Relaxed point defects in Cu2HgGeSe2S2 (C2)

Each is one defect in a periodic cell, named by the atoms that it adds and removes. Nearby atoms may have rearranged, and its site needn't be the most stable one. Unless it was free, the lattice is the bulk crystal's, which may come from another functional.

One S vacancy (Cu12Ge6Hg6S11Se12, charge -2), relaxed in r2SCAN:
47
Lattice="3.4832 -8.4627 5.0308 3.4832 8.4627 5.0308 -5.1402 0 10.0746" pbc="T T T"
Hg 0.914 2.033 1.438
Cu 1.18 -2.885 3.721
Cu 1.345 3.197 3.875
Se -0.572 -1.273 4.279
Hg 3.401 -0.018 5.013
Hg 3.417 5.77 5.144
Se 1.678 -4.244 5.669
Se 1.379 1.611 5.657
Cu -0.344 -0.045 6.33
S 3.999 -1.509 7.037
S -2.049 1.321 7.028
S 4.034 4.148 7.061
Ge 2.263 -8.155 7.411
Ge 2.144 -2.784 7.432
Ge 2.161 2.948 7.523
S 0.323 -1.509 7.958
S 0.29 4.136 8.028
Cu -1.424 -2.814 8.644
Cu 4.697 -0.006 8.611
Cu -1.559 2.911 8.598
Se -3.134 -1.222 9.34
Se 2.979 1.607 9.326
Se 2.827 -4.063 9.367
Hg 0.784 -5.748 9.938
Hg 1.015 -0.051 9.983
Hg 0.924 5.702 10.063
Se -0.968 1.644 10.643
Se -1.163 -4.057 10.714
Se 4.802 -1.246 10.704
Cu -2.418 -0.086 11.293
Cu 3.284 2.87 11.411
Cu 3.168 -2.852 11.464
S 1.417 -1.516 12.076
S 1.502 4.147 12.077
Ge -0.396 -2.772 12.595
Ge -0.348 2.948 12.58
S -2.261 -1.498 13.015
S 3.648 1.266 12.996
S -2.109 4.314 13.042
Cu 1.961 -0.048 13.71
Se 0.127 -4.163 14.401
Se 0.299 1.599 14.454
Se 2.306 -1.257 15.757
Cu 0.565 -2.855 16.362
Cu 0.661 2.787 16.573
Ge 3.017 0.156 17.581
S 1.295 1.379 18.219

One S vacancy (Cu12Ge6Hg6S11Se12, charge -1, atomic moments summing to 0.8 μB), relaxed in r2SCAN:
47
Lattice="3.4832 -8.4627 5.0308 3.4832 8.4627 5.0308 -5.1402 0 10.0746" pbc="T T T"
Hg 0.773 1.962 1.439
Cu 1.162 -2.88 3.694
Cu 1.341 3.192 3.869
Se -0.548 -1.236 4.258
Hg 3.435 -0.014 5.013
Hg 3.426 5.721 5.122
Se 1.666 -4.213 5.658
Se 1.396 1.608 5.653
Cu -0.337 -0.027 6.326
S 4.013 -1.488 7.046
S -2.045 1.323 7.04
S 4.029 4.129 7.058
Ge 2.225 -8.236 7.415
Ge 2.153 -2.76 7.427
Ge 2.163 2.928 7.531
S 0.326 -1.495 7.947
S 0.307 4.148 8.028
Cu -1.417 -2.802 8.637
Cu 4.698 0.013 8.633
Cu -1.526 2.917 8.598
Se -3.154 -1.24 9.335
Se 2.834 -4.059 9.354
Se 2.946 1.588 9.351
Hg 0.793 -5.724 9.985
Hg 0.973 -0.062 10.01
Hg 0.928 5.702 10.058
Se -1.162 -4.048 10.712
Se 4.813 -1.254 10.705
Se -1.027 1.65 10.657
Cu -2.437 -0.108 11.286
Cu 3.299 2.868 11.416
Cu 3.16 -2.864 11.451
S 1.424 -1.523 12.105
S 1.51 4.155 12.066
Ge -0.468 -8.299 12.558
Ge -0.402 -2.793 12.613
Ge -0.344 2.956 12.57
S -2.255 -1.506 13.025
S 3.713 1.283 13
S -2.138 4.293 12.993
Cu 1.981 -0.009 13.7
Se 0.144 -4.188 14.421
Se 0.326 1.619 14.446
Se 2.329 -1.24 15.748
Cu 0.576 -2.817 16.335
Cu 0.678 2.798 16.579
S 1.298 1.39 18.232

One Se vacancy (Cu12Ge6Hg6S12Se11, charge -2), relaxed in r2SCAN:
47
Lattice="3.4832 -8.4627 5.0308 3.4832 8.4627 5.0308 -5.1402 0 10.0746" pbc="T T T"
S 0.481 1.315 1.969
Cu 1.129 -2.824 3.566
Cu 1.271 2.572 3.652
Se -0.558 -1.221 4.311
Hg 3.346 -5.548 4.971
Hg 3.439 5.643 5.022
Hg 3.51 -0.126 5.07
Se 1.325 -4.04 5.641
Se 1.451 1.476 5.746
Cu -0.442 0.019 6.418
S -2.148 1.398 6.948
S 4.056 4.1 7.013
S 3.97 -1.568 7.076
Ge 2.204 2.891 7.547
Ge 2.12 -2.932 7.744
S 0.206 -1.533 7.927
S 0.361 4.087 8.168
Cu 4.603 -0.044 8.615
Cu -1.495 2.767 8.619
Cu -1.44 -2.912 8.762
Se -3.154 -1.267 9.392
Se 2.91 1.534 9.387
Hg 0.822 -0.094 9.895
Hg 2.612 -4.682 10.014
Hg 0.951 5.672 10.186
Se -0.885 -4.208 10.705
Se 4.853 -1.285 10.722
Se -1.152 1.56 10.724
Cu -2.876 0.007 11.443
Cu 3.226 2.755 11.491
Cu 3.255 -2.746 11.787
S 1.427 -1.465 12.085
S 1.439 4.069 12.155
Ge -0.407 -2.773 12.495
Ge -0.365 -8.338 12.568
Ge 5.562 0.129 12.575
Ge -0.426 2.864 12.598
S -2.24 -1.525 13.017
S -2.319 4.086 13.074
S 3.864 1.403 13.181
Cu 2.147 0.009 13.688
Se 0.345 -4.046 14.408
Se 0.349 1.523 14.422
Se 2.333 -1.27 15.789
Cu 0.751 2.837 16.444
Cu 0.581 -2.848 16.519
S 1.227 1.298 18.094

One Se vacancy (Cu12Ge6Hg6S12Se11, charge -1, atomic moments summing to 0.8 μB), relaxed in r2SCAN:
47
Lattice="3.4832 -8.4627 5.0308 3.4832 8.4627 5.0308 -5.1402 0 10.0746" pbc="T T T"
S 0.467 1.296 1.977
Cu 1.129 -2.829 3.562
Cu 1.267 2.565 3.638
Se -0.568 -1.249 4.322
Hg 3.377 -5.574 4.97
Hg 3.452 5.642 5.028
Hg 3.491 -0.109 5.058
Se 1.346 -4.049 5.661
Se 1.413 1.493 5.743
Cu -0.43 -0.004 6.428
S -2.125 1.381 6.951
S 4.075 4.088 7.02
S 3.972 -1.574 7.104
Ge 2.21 2.895 7.543
Ge 2.106 -2.869 7.667
S 0.233 -1.529 7.97
S 0.336 4.068 8.112
Cu 4.612 -0.027 8.62
Cu -1.504 2.75 8.629
Cu -1.432 -2.909 8.765
Se -3.145 -1.27 9.396
Se 2.917 1.554 9.394
Hg 2.536 -4.61 9.853
Hg 0.836 -0.057 9.955
Hg 0.915 5.648 10.157
Se -0.849 -4.208 10.7
Se 4.859 -1.287 10.719
Se -1.165 1.559 10.735
Cu -2.884 0.001 11.453
Cu 3.228 2.767 11.516
Cu 3.24 -2.746 11.772
S 1.426 -1.467 12.097
S 1.432 4.085 12.144
Ge -0.407 -2.78 12.505
Ge -0.36 -8.351 12.569
Ge 5.549 0.111 12.584
Ge -0.422 2.86 12.604
S -2.238 -1.53 13.029
S -2.309 4.085 13.086
S 3.866 1.399 13.197
Cu 2.137 0.014 13.702
Se 0.349 -4.053 14.414
Se 0.349 1.527 14.44
Se 2.318 -1.274 15.793
Cu 0.589 -2.851 16.523
Cu 0.791 2.845 16.45
S 1.236 1.292 18.088

One Hg vacancy (Cu12Ge6Hg5S12Se12, charge -2), loosely relaxed in r2SCAN:
47
Lattice="3.4832 -8.4627 5.0308 3.4832 8.4627 5.0308 -5.1402 0 10.0746" pbc="T T T"
S 0.514 1.384 1.922
Cu 1.13 2.804 3.559
Cu 1.237 -2.901 3.714
Se -0.506 -1.28 4.351
Se 1.676 -4.191 5.695
Se 1.441 1.59 5.683
Cu -0.272 -0.018 6.416
S 4.047 -1.506 7.085
S -2.02 1.308 7.07
S 4.056 4.136 7.076
Ge 2.282 -8.33 7.541
Ge 2.175 -2.767 7.471
Ge 2.203 2.906 7.552
S 0.352 -1.508 8.029
S 0.33 4.109 8.041
Cu -1.414 -2.831 8.655
Cu 4.726 0.012 8.655
Cu -1.515 2.885 8.672
Se 2.948 -4.035 9.378
Se -3.105 -1.232 9.372
Se 2.973 1.577 9.394
Hg 0.919 -5.63 10.065
Hg 0.915 0.013 10.061
Hg 0.919 5.654 10.063
Se -1.117 -4.038 10.749
Se -1.137 1.58 10.732
Se 4.937 -1.24 10.761
Cu 3.237 -2.838 11.473
Cu -2.897 0.012 11.478
Cu 3.348 2.866 11.462
S 1.48 -1.501 12.098
S 1.509 4.112 12.087
Ge -0.442 -8.327 12.588
Ge -0.362 2.908 12.574
Ge -0.338 -2.768 12.653
S -2.21 -1.51 13.042
S 3.858 1.299 13.065
S -2.22 4.13 13.053
Cu 2.099 -0.016 13.717
Se 0.15 -4.19 14.441
Se 0.394 1.594 14.446
Hg -1.651 -0.034 15.1
Hg -1.652 5.65 15.098
Se 2.344 -1.279 15.783
Cu 0.596 -2.901 16.417
Cu 0.701 2.798 16.573
S 1.321 1.378 18.206

One Ge vacancy (Cu12Ge5Hg6S12Se12, charge -4), loosely relaxed in r2SCAN:
47
Lattice="3.4832 -8.4627 5.0308 3.4832 8.4627 5.0308 -5.1402 0 10.0746" pbc="T T T"
S 0.632 1.197 2.189
Cu 1.218 2.798 3.622
Cu 1.063 -2.757 3.665
Se -0.529 -1.081 4.215
Hg 3.39 -0.024 5.018
Hg 3.228 5.826 5.051
Hg 3.509 -5.879 5.359
Se 1.456 -4.094 5.685
Se 1.406 1.593 5.741
Cu -0.312 -0.1 6.362
S 4.025 -1.511 7.061
S -2.017 1.323 7.052
S 4.058 4.167 7.051
Ge 2.199 -2.782 7.546
Ge 2.202 2.958 7.548
S 0.374 -1.511 8.037
S 0.343 4.164 8.049
Cu -1.395 -2.835 8.682
Cu 4.704 -0.104 8.736
Cu -1.422 2.838 8.652
Se 2.938 -4.091 9.409
Se -3.09 -1.242 9.399
Se 2.997 1.593 9.357
Hg 0.88 -5.865 9.733
Hg 1.011 -0.026 10.082
Hg 1.176 5.821 10.05
Se -1.05 -4.112 10.732
Se -1.042 1.574 10.721
Se 4.92 -1.087 10.883
Cu 3.329 -2.77 11.431
Cu -2.787 0.015 11.49
Cu 3.181 2.793 11.48
S 1.481 -1.547 12.133
S 1.443 4.166 12.088
Ge -0.37 -8.369 12.582
Ge -0.369 -2.769 12.586
Ge -0.369 2.93 12.585
S 3.774 1.194 12.911
S -2.22 -1.546 13.043
S -2.18 4.164 13.092
Cu 2.047 0.017 13.68
Se 0.301 -4.111 14.444
Se 0.302 1.576 14.449
Se 2.347 -1.247 15.773
Cu 0.651 -2.843 16.494
Cu 0.673 2.828 16.52
S 1.272 1.317 18.12

One Ge vacancy (Cu12Ge5Hg6S12Se12, charge -3, atomic moments summing to 0.8 μB), loosely relaxed in r2SCAN:
47
Lattice="3.4832 -8.4627 5.0308 3.4832 8.4627 5.0308 -5.1402 0 10.0746" pbc="T T T"
S 0.62 1.21 2.193
Cu 1.229 2.806 3.62
Cu 1.081 -2.775 3.665
Se -0.508 -1.093 4.211
Hg 3.398 -0.028 5.017
Hg 3.233 5.838 5.049
Hg 3.511 -5.88 5.334
Se 1.455 -4.091 5.693
Se 1.41 1.587 5.736
Cu -0.313 -0.108 6.357
S 4.049 4.169 7.043
S 4.029 -1.511 7.061
S -2.015 1.321 7.055
Ge 2.198 -2.767 7.548
Ge 2.201 2.949 7.547
S 0.369 -1.509 8.039
S 0.352 4.168 8.054
Cu -1.414 2.844 8.648
Cu -1.401 -2.832 8.689
Cu 4.706 -0.109 8.74
Se 2.943 -4.089 9.4
Se -3.093 -1.241 9.399
Se 2.992 1.586 9.358
Hg 0.887 -5.865 9.76
Hg 1.001 -0.028 10.084
Hg 1.161 5.832 10.051
Se -1.047 -4.12 10.727
Se -1.057 1.57 10.721
Se 4.902 -1.09 10.89
Cu 3.318 -2.78 11.429
Cu -2.805 0.027 11.488
Cu 3.177 2.806 11.481
S 1.475 -1.546 12.138
S 1.445 4.17 12.088
Ge -0.369 -8.372 12.581
Ge -0.369 -2.78 12.585
Ge -0.368 2.922 12.583
S 3.771 1.206 12.91
S -2.215 -1.543 13.034
S -2.174 4.169 13.094
Cu 2.058 0.024 13.689
Se 0.301 -4.118 14.445
Se 0.317 1.572 14.45
Se 2.346 -1.253 15.776
Cu 0.652 -2.846 16.49
Cu 0.666 2.836 16.522
S 1.274 1.314 18.115

One interstitial S atom (Cu12Ge6Hg6S13Se12, charge -2), loosely relaxed in r2SCAN:
49
Lattice="3.4832 -8.4627 5.0308 3.4832 8.4627 5.0308 -5.1402 0 10.0746" pbc="T T T"
S 0.437 1.348 2.133
Ge -1.295 -0.002 2.539
Cu 1.143 -2.847 3.597
Cu 0.778 2.794 3.814
Se -0.536 -1.297 4.377
Hg 3.184 5.576 4.845
Se 1.622 -4.114 5.607
Se 1.392 1.553 5.739
Cu -0.306 -0.034 6.445
S 4.005 -1.497 6.943
S -2.001 1.429 6.902
S 3.988 4.138 7.039
Ge 2.176 -2.719 7.473
Ge 2.191 2.91 7.552
S 0.296 -1.563 7.999
S 0.363 4.143 8.05
Cu -1.123 -3.289 8.373
Cu 4.748 -0.103 8.537
Cu -1.362 2.766 8.622
Se 2.935 1.364 9.213
Se 2.757 -3.943 9.442
Se -2.8 -0.581 9.565
Hg 0.752 -5.622 9.929
Hg 0.668 0.112 10.038
Hg 0.933 5.576 10.278
Se 4.867 -1.255 10.714
Se -1.166 -4.023 10.779
Se -1.127 1.795 10.879
Cu 3.62 2.507 11.16
Cu 3.178 -2.796 11.551
S 1.872 3.757 11.735
Cu -2.785 0.255 11.804
S 1.432 -1.437 12.082
Ge -0.276 -8.288 12.631
Ge -0.363 -2.704 12.577
Ge -0.387 3.322 12.691
S -2.708 3.931 12.934
S 3.826 1.216 12.998
S -2.228 -1.501 13.099
S 0.073 5.354 13.555
Cu 2.005 0.007 13.734
Se 0.45 -4.044 14.38
Se 0.382 1.69 14.388
Hg -1.473 -5.746 15.048
Hg -1.626 0.16 15.026
Se 2.387 -1.22 15.793
Cu 0.625 -2.829 16.473
Cu 0.605 2.826 16.496
S 1.275 1.324 18.054

One interstitial S atom (Cu12Ge6Hg6S13Se12, charge -1, atomic moments summing to 0.8 μB), loosely relaxed in r2SCAN:
49
Lattice="3.4832 -8.4627 5.0308 3.4832 8.4627 5.0308 -5.1402 0 10.0746" pbc="T T T"
S 0.471 1.281 2.052
Cu 1.15 -2.838 3.596
Cu 0.755 2.723 3.747
Se -0.538 -1.286 4.358
Hg 2.97 5.316 5.018
Se 1.604 -4.097 5.615
Se 1.424 1.559 5.725
Cu -0.267 -0.02 6.417
S -1.967 1.428 6.897
S 4.039 -1.497 6.952
S 4.029 4.092 7.073
Ge 2.215 -2.72 7.471
Ge -3.713 0.139 7.538
Ge 2.196 2.888 7.567
S 0.383 -1.503 7.99
S 0.367 4.134 8.037
Cu -1.425 -2.832 8.498
Cu 4.746 -0.072 8.538
Cu -1.353 2.758 8.626
Se 2.977 1.425 9.278
Se 2.762 -3.991 9.416
Se -2.614 -0.703 9.478
Hg 0.73 -5.628 9.957
Hg 0.783 0.114 10.085
Hg 0.923 5.588 10.189
Se 4.838 -1.245 10.693
Se -1.173 -4.006 10.759
Se -1.077 1.775 10.858
Cu 3.504 2.634 11.247
Cu 3.163 -2.826 11.51
Cu -2.754 0.174 11.693
S 1.846 3.953 11.886
S 1.438 -1.458 12.082
Ge -0.37 -2.705 12.575
Ge 5.666 -0.004 12.574
Ge -0.363 3.299 12.708
S -2.713 3.898 12.939
S 3.844 1.243 12.997
S -2.218 -1.501 13.109
S -0.17 5.385 13.594
Cu 2.059 -0.016 13.716
Se 0.449 -4.059 14.358
Se 0.419 1.672 14.376
Hg -1.506 -5.697 15.04
Hg -1.6 0.149 15.04
Se 2.371 -1.243 15.775
Cu 0.593 -2.892 16.457
Cu 0.656 2.79 16.493
S 1.336 1.285 18.066

One interstitial Se atom (Cu12Ge6Hg6S12Se13, charge -2), loosely relaxed in r2SCAN:
49
Lattice="3.4832 -8.4627 5.0308 3.4832 8.4627 5.0308 -5.1402 0 10.0746" pbc="T T T"
S 0.408 1.346 2.139
Cu 1.15 -2.866 3.611
Cu 0.726 2.809 3.776
Se -0.547 -1.319 4.369
Hg 3.051 5.395 4.955
Se 1.669 -4.12 5.606
Se 1.4 1.567 5.718
Cu -0.272 -0.022 6.425
S 4.02 -1.502 6.927
S -1.983 1.417 6.885
S 4.015 4.091 7.069
Ge 2.177 -2.702 7.465
Ge -3.742 0.165 7.579
Ge 2.184 2.894 7.555
Ge 2.178 8.426 7.564
S 0.329 -1.514 8.001
S 0.365 4.142 8.046
Cu -1.024 -3.266 8.37
Cu 4.765 -0.133 8.525
Cu -1.352 2.766 8.584
Se 2.938 1.353 9.206
Se 2.697 -3.953 9.429
Se -2.786 -0.472 9.607
Hg 0.702 -5.664 9.909
Hg 0.646 0.175 10.061
Hg 0.899 5.555 10.295
Se 4.83 -1.259 10.714
Se -1.167 -4.02 10.786
Se -1.172 1.837 10.903
Cu 3.618 2.532 11.138
Cu 3.142 -2.827 11.527
S 1.905 3.787 11.76
Cu -2.795 0.272 11.909
S 1.419 -1.444 12.058
Ge -0.365 -2.701 12.58
Ge -0.371 3.345 12.701
S 3.829 1.216 12.957
S -2.733 3.949 12.965
S -2.223 -1.508 13.129
Se 0.061 5.538 13.59
Cu 2.045 -0.018 13.699
Se 0.459 -4.051 14.368
Se 0.425 1.686 14.362
Hg -1.448 -5.777 15.024
Hg -1.592 0.198 15.043
Se 2.373 -1.218 15.751
Cu 0.633 -2.852 16.457
Cu 0.641 2.778 16.492
S 1.274 1.293 18.044

One interstitial Se atom (Cu12Ge6Hg6S12Se13, charge -1, atomic moments summing to 0.8 μB), loosely relaxed in r2SCAN:
49
Lattice="3.4832 -8.4627 5.0308 3.4832 8.4627 5.0308 -5.1402 0 10.0746" pbc="T T T"
S 0.448 1.313 2.08
Cu 1.136 -2.844 3.597
Cu 0.811 2.759 3.747
Se -0.561 -1.301 4.357
Hg 3.013 5.392 5.075
Se 1.576 -4.104 5.622
Se 1.416 1.553 5.722
Cu -0.266 -0.04 6.419
S 4.027 -1.505 6.931
S -1.966 1.414 6.881
S 4.026 4.07 7.086
Ge 2.197 -2.706 7.465
Ge 2.184 2.88 7.565
S 0.359 -1.521 8.007
S 0.364 4.129 8.04
Cu -1.058 -3.225 8.434
Cu 4.761 -0.129 8.535
Cu -1.355 2.749 8.601
Se 2.955 1.359 9.224
Se 2.793 -3.978 9.398
Se -2.682 -0.567 9.533
Hg 0.756 -5.612 9.934
Hg 0.732 0.127 10.089
Hg 0.87 5.599 10.218
Se 4.811 -1.226 10.731
Se -1.178 -4.029 10.778
Se -1.128 1.783 10.867
Cu 3.501 2.577 11.169
Cu 3.156 -2.84 11.522
Cu -2.782 0.195 11.794
S 1.82 3.868 11.791
S 1.433 -1.463 12.071
Ge -0.265 -8.298 12.553
Ge -0.372 -2.703 12.579
Ge 5.649 0.01 12.599
Ge -0.366 3.311 12.693
S 3.826 1.267 12.982
S -2.683 3.981 12.973
S -2.227 -1.515 13.128
Cu 2.055 -0.004 13.688
Se -0.038 5.664 13.66
Se 0.434 -4.075 14.357
Se 0.422 1.678 14.367
Hg -1.535 -5.711 15.045
Hg -1.593 0.17 15.043
Se 2.343 -1.221 15.734
Cu 0.613 -2.87 16.433
Cu 0.646 2.759 16.502
S 1.295 1.279 18.076

One interstitial Cu atom (Cu13Ge6Hg6S12Se12, charge +1), loosely relaxed in r2SCAN:
49
Lattice="3.4832 -8.4627 5.0308 3.4832 8.4627 5.0308 -5.1402 0 10.0746" pbc="T T T"
S 0.595 1.345 1.977
Cu 1.214 -2.941 3.617
Cu 1.123 2.795 3.632
Se -0.378 -1.187 4.251
Hg 3.475 -5.557 5.027
Hg 3.477 -0.111 5.029
Hg 3.467 5.633 5.024
Se 1.457 1.504 5.646
Se 1.379 -4.105 5.729
Cu -0.282 -0.018 6.412
S 4.063 4.097 7.023
S 4.023 -1.565 7.088
S -2.013 1.3 7.095
Ge 2.254 2.83 7.445
Ge 2.227 -8.308 7.468
Ge 2.168 -2.77 7.561
S 0.32 -1.529 7.998
S 0.419 4.072 7.96
Cu -1.43 -2.801 8.652
Cu 4.654 -0.053 8.667
Cu -1.287 2.776 8.746
Se 2.925 -4.088 9.416
Se -3.122 -1.254 9.405
Se 2.917 1.521 9.354
Hg 0.871 6.414 10.04
Hg 0.899 -5.675 10.076
Hg 0.899 -0.114 10.063
Cu 0.942 3.829 10.06
Se -1.132 -4.086 10.715
Se 4.927 -1.259 10.739
Se -1.112 1.516 10.787
Cu 3.111 2.761 11.416
Cu 3.218 -2.807 11.466
Cu -2.841 -0.056 11.479
S 1.479 -1.528 12.131
S 1.392 4.067 12.174
Ge -0.361 -2.776 12.572
Ge -0.409 -8.313 12.662
Ge -0.442 2.829 12.684
S -2.217 -1.574 13.056
S 3.825 1.292 13.055
S -2.257 4.092 13.109
Cu 2.09 -0.025 13.718
Se 0.427 -4.098 14.412
Se 0.354 1.503 14.486
Se 2.174 -1.189 15.891
Cu 0.579 -2.947 16.52
Cu 0.675 2.783 16.506
S 1.219 1.339 18.162

One interstitial Hg atom (Cu12Ge6Hg7S12Se12, charge +2), relaxed in r2SCAN:
49
Lattice="3.4832 -8.4627 5.0308 3.4832 8.4627 5.0308 -5.1402 0 10.0746" pbc="T T T"
S 0.573 1.321 1.965
Cu 1.152 2.911 3.445
Cu 1.06 -2.8 3.688
Se -0.497 -1.119 4.347
Se 1.454 -4.082 5.681
Se 1.342 1.876 5.673
Hg 2.891 0.071 6.292
Cu -0.159 0.052 6.451
S 4.012 4.242 7.047
S -1.998 1.31 7.067
S 4.123 -1.734 7.194
Ge 2.197 -8.347 7.482
Ge 2.146 -2.865 7.599
Ge 2.137 3.121 7.605
S 0.369 -1.51 8.01
S 0.272 4.26 8.078
Cu -1.418 -2.795 8.592
Cu 4.616 0.006 8.645
Cu -1.428 2.844 8.621
Se -3.106 -1.226 9.312
Se 2.934 1.635 9.329
Se 2.892 -4.152 9.431
Hg 0.896 -5.839 10.004
Hg 0.899 0.066 10.004
Hg 0.898 5.868 9.999
Se -1.1 -4.158 10.583
Se 4.905 -1.239 10.71
Se -1.127 1.63 10.701
Cu 3.2 -2.804 11.424
Cu -2.815 0.005 11.382
Cu 3.211 2.849 11.413
S 1.519 4.274 11.937
S 1.427 -1.508 12.004
Ge -0.338 -2.879 12.411
Ge -0.328 3.116 12.418
Ge -0.393 -8.34 12.533
S -2.296 -1.721 12.83
S 3.795 1.298 12.949
S -2.209 4.215 12.991
Cu 1.953 0.039 13.573
Hg -1.017 0.05 13.735
Se 0.345 -4.076 14.347
Se 0.484 1.895 14.36
Hg -1.67 -5.662 15.05
Hg -1.668 5.71 15.043
Se 2.302 -1.127 15.68
Cu 0.77 -2.825 16.351
Cu 0.635 2.925 16.598
S 1.229 1.322 18.058

One interstitial Hg atom (Cu12Ge6Hg7S12Se12, charge +1, atomic moments summing to 0.7 μB), loosely relaxed in r2SCAN:
49
Lattice="3.4832 -8.4627 5.0308 3.4832 8.4627 5.0308 -5.1402 0 10.0746" pbc="T T T"
S 0.588 1.346 1.971
Cu 1.175 2.897 3.495
Cu 1.103 -2.821 3.661
Se -0.459 -1.129 4.333
Se 1.469 -4.05 5.69
Se 1.226 1.892 5.729
Hg 2.956 0.058 6.187
Cu -0.181 0.023 6.457
S 3.993 4.197 7.045
S -2.013 1.299 7.089
S 4.136 -1.774 7.351
Ge 2.223 -8.343 7.481
Ge 2.154 -2.854 7.636
Ge 2.097 3.103 7.596
S 0.353 -1.518 8.022
S 0.265 4.291 8.093
Cu -1.426 -2.806 8.618
Cu 4.572 0.057 8.645
Cu -1.453 2.881 8.613
Se -3.122 -1.212 9.32
Se 2.866 -4.186 9.445
Se 2.905 1.662 9.351
Hg 0.9 -5.87 10.007
Hg 0.898 0.047 10.006
Hg 0.9 5.913 9.998
Se -1.076 -4.2 10.572
Se 4.93 -1.224 10.704
Se -1.107 1.653 10.682
Cu 3.219 -2.806 11.4
Cu -2.782 0.061 11.393
Cu 3.229 2.885 11.427
S 1.519 4.307 11.918
S 1.442 -1.518 11.993
Ge -0.355 -2.868 12.374
Ge -0.3 3.103 12.424
Ge -0.417 -8.342 12.539
S -2.334 -1.773 12.666
S 3.814 1.293 12.93
S -2.196 4.193 12.983
Cu 1.968 0.031 13.555
Hg -1.023 -0.023 13.836
Se 0.329 -4.036 14.342
Se 0.596 1.928 14.299
Hg -1.665 -5.636 15.05
Hg -1.661 5.68 15.045
Se 2.269 -1.123 15.683
Cu 0.717 -2.814 16.373
Cu 0.617 2.892 16.554
S 1.213 1.335 18.063

One interstitial Ge atom (Cu12Ge7Hg6S12Se12, charge +2), loosely relaxed in r2SCAN:
49
Lattice="3.4832 -8.4627 5.0308 3.4832 8.4627 5.0308 -5.1402 0 10.0746" pbc="T T T"
S 0.495 1.258 2.045
Cu 1.229 -2.899 3.707
Cu 1.347 2.591 3.746
Se -0.529 -1.31 4.399
Hg 3.532 5.717 5.259
Se 1.465 -4.04 5.836
Se 1.414 1.48 5.812
Cu -0.385 -0.052 6.436
Ge 3.931 -4.634 6.814
S 3.936 -1.444 7.093
S -2.094 1.302 7.057
S 4.082 4.081 7.126
Ge 2.147 -8.423 7.626
Ge 2.004 -2.536 7.633
Ge 2.203 2.902 7.574
S 0.329 4.093 8.012
S 0.184 -1.397 8.152
Cu -1.437 2.783 8.642
Cu -1.484 -2.836 8.712
Cu 4.509 -0.042 8.752
Se 2.892 -4.015 9.362
Se -3.132 -1.224 9.418
Se 2.948 1.635 9.456
Hg 0.868 -5.648 10.038
Hg 0.939 5.555 10.039
Hg 0.871 0.176 10.106
Se -1.156 -4.095 10.748
Se 4.911 -1.255 10.786
Se -1.209 1.642 10.773
Cu 3.246 -2.838 11.49
Cu -2.85 0.013 11.479
Cu 3.253 2.821 11.545
S 1.493 -1.475 12.003
S 1.483 4.141 12.126
Ge -0.38 -2.623 12.459
Ge -0.344 2.916 12.608
S -2.255 -1.509 13.048
S 3.799 1.268 13.108
S -2.143 4.132 13.274
Cu 2.076 -0.095 13.683
Hg -1.215 -5.699 14.203
Se 0.496 -3.873 14.353
Se 0.407 1.528 14.395
Hg -1.663 0.028 15.037
Se 2.321 -1.373 15.751
Cu 0.637 2.744 16.464
Cu 0.59 -2.836 16.676
Ge 3.1 -0.041 17.547
S 1.14 1.104 17.977

One interstitial Ge atom (Cu12Ge7Hg6S12Se12, charge +1, atomic moments summing to 0.8 μB), loosely relaxed in r2SCAN:
49
Lattice="3.4832 -8.4627 5.0308 3.4832 8.4627 5.0308 -5.1402 0 10.0746" pbc="T T T"
S 0.545 1.18 2.305
Ge -1.32 0.013 2.672
Cu 1.239 -2.891 3.746
Cu 1.109 2.891 3.748
Se -0.558 -1.376 4.462
Hg 3.526 5.683 5.176
Se 1.454 1.572 5.748
Se 1.455 -4.019 5.913
Cu -0.279 -0.013 6.424
Ge 3.883 -4.78 6.471
S -2.056 1.271 7.031
S 3.947 -1.462 7.123
S 4.083 4.13 7.138
Ge 2.226 2.914 7.57
Ge 2.053 -2.567 7.71
S 0.342 4.084 8.004
S 0.233 -1.372 8.158
Cu -1.433 2.764 8.609
Cu -1.473 -2.786 8.714
Cu 4.594 -0.023 8.748
Se -3.148 -1.195 9.402
Se 3.003 1.643 9.446
Se 2.873 -3.976 9.498
Hg 0.868 -5.627 10.083
Hg 0.881 0.233 10.104
Hg 0.936 5.461 10.072
Se -1.142 -4.044 10.751
Se 4.954 -1.225 10.808
Se -1.24 1.656 10.762
Cu 3.255 -2.762 11.548
Cu -2.869 0.009 11.489
Cu 3.251 2.784 11.572
S 1.492 -1.393 12
S 1.496 4.119 12.174
Ge -0.339 -2.607 12.489
Ge -0.375 2.925 12.61
S -2.238 -1.516 13.061
S 3.817 1.263 13.152
S -2.16 4.181 13.196
Cu 2.073 -0.074 13.731
Se 0.557 -3.885 14.254
Hg -1.408 -6.005 14.383
Se 0.371 1.551 14.4
Hg -1.674 0.001 15.072
Se 2.341 -1.452 15.703
Cu 0.63 2.842 16.435
Cu 0.479 -2.915 16.506
Ge 3.121 -0.075 17.467
S 1.145 1.031 17.722
